Relaxed point defects in GdYO2 (P63/mmc)

Each is one defect in a periodic cell, named by the atoms that it adds and removes. Nearby atoms may have rearranged, and its site needn't be the most stable one. Unless it was free, the lattice is the bulk crystal's, which may come from another functional.

One O vacancy (Gd16O31Y16, net moment 1.5 μB), relaxed in r2SCAN:
63
Lattice="7.183 -6.2346 0 0 -12.4692 0 0 -24.9384 -13.1009" pbc="T T T"
Y 5.408 -40.505 -13.098
Y 7.091 -37.349 -13.092
Y 5.366 -34.27 -13.098
Y 3.684 -31.115 -13.092
Y 1.796 -28.072 -13.098
O 7.177 -41.607 -12.076
O 5.337 -38.445 -12.078
O 3.598 -35.373 -12.076
O 7.144 -35.286 -12.066
O 5.438 -32.21 -12.078
O 3.631 -29.052 -12.066
O 1.796 -26.003 -12.067
Gd 7.176 -35.349 -9.829
Gd 5.34 -32.201 -9.836
Gd 3.598 -29.114 -9.829
Gd 1.796 -25.995 -9.827
Gd 5.435 -25.966 -9.836
Gd 0.015 -22.852 -9.837
Gd 3.576 -22.852 -9.837
Gd 1.796 -32.212 -9.652
O 3.591 -29.103 -7.58
O 1.796 -25.992 -7.597
O 5.41 -25.971 -7.586
O 0.016 -22.843 -7.59
O 3.576 -22.843 -7.59
O 5.364 -19.736 -7.586
O 0 -16.634 -7.58
O 1.796 -19.735 -7.517
Y 7.182 -31.176 -6.579
Y 5.394 -28.047 -6.56
Y 3.593 -24.942 -6.579
Y 5.38 -21.812 -6.56
Y 7.168 -24.923 -6.493
Y 1.796 -21.834 -6.495
Y 3.606 -18.689 -6.493
Y 1.796 -15.589 -6.545
O 7.173 -27.016 -5.469
O 1.796 -23.919 -5.513
O 5.365 -23.89 -5.504
O 3.601 -20.782 -5.469
O 7.177 -20.775 -5.519
O 1.796 -17.65 -5.461
O 5.409 -17.655 -5.504
O 3.597 -14.541 -5.519
Gd 7.178 -20.787 -3.278
Gd 5.408 -17.65 -3.274
Gd 3.596 -14.552 -3.278
Gd 1.796 -11.445 -3.288
Gd 5.367 -11.415 -3.274
Gd 3.578 -20.762 -3.236
Gd 1.796 -17.671 -3.23
Gd 0.013 -8.293 -3.236
O 5.399 -17.662 -1.035
O 3.589 -14.563 -1.049
O 1.796 -11.449 -1.045
O 5.375 -11.427 -1.035
O 0.077 -8.258 -0.962
O 3.514 -8.258 -0.962
O 1.796 -5.278 -0.954
O 0.003 -2.094 -1.049
Y 3.58 -12.501 -0.003
Y 1.796 -9.462 -0.016
Y 0.011 -0.032 -0.003
